Relaxed structures from a DFT study of these cases:
- the sublimation Ga2Br6(s) → Ga2Br6(g); molecular crystal, 2 formula units per primitive cell
- the sublimation 1/2 Ga2Br6(s) → GaBr3(g); molecular crystal, 2 formula units per primitive cell
- gaseous Ga2Br6 in the saturated vapor over solid Ga2Br6; molecular crystal, 2 formula units per primitive cell
- gaseous GaBr3 in the saturated vapor over solid Ga2Br6; molecular crystal, 2 formula units per primitive cell
- gaseous GaBr3, the monomer of Ga2Br6; 2 formula units per primitive cell

They can include metastable forms, forms that only their symmetry keeps from distorting, and reference structures, such as a clean host or a free molecule. Many lattices were held, and may come from another functional.

The crystal (Ga2Br6), relaxed in rev-vdW-DF2 with the lattice free:
{"group": "P2_1/c", "cell": {"a": 8.877, "b": 5.556, "c": 10.963, "beta": 107.67}, "sites": [["Br", "4e", 0.1684, 0.2482, 0.2869], ["Br", "4e", 0.1689, 0.7438, 0.0491], ["Br", "4e", 0.499, 0.2287, 0.1173], ["Ga", "4e", 0.2979, 0.5014, 0.45]]}

A free molecule (6 Br and 2 Ga atoms), relaxed in rev-vdW-DF2:
8
pbc="F F F"
Br 2.024 -2.423 1.385
Br 0.903 -2.253 -2.449
Br -0.903 2.253 2.449
Br -2.024 2.423 -1.385
Br 1.458 0.999 -0.382
Br -1.458 -0.999 0.382
Ga 0.893 -1.427 -0.325
Ga -0.893 1.427 0.325

A free molecule (6 Br and 2 Ga atoms), relaxed in rev-vdW-DF2:
8
pbc="F F F"
Br 1.973 -2.352 1.457
Br 0.924 -2.363 -2.402
Br -0.807 2.209 2.453
Br -2.04 2.5 -1.34
Br 1.441 0.983 -0.479
Br -1.488 -0.977 0.323
Ga 0.875 -1.439 -0.32
Ga -0.879 1.439 0.309
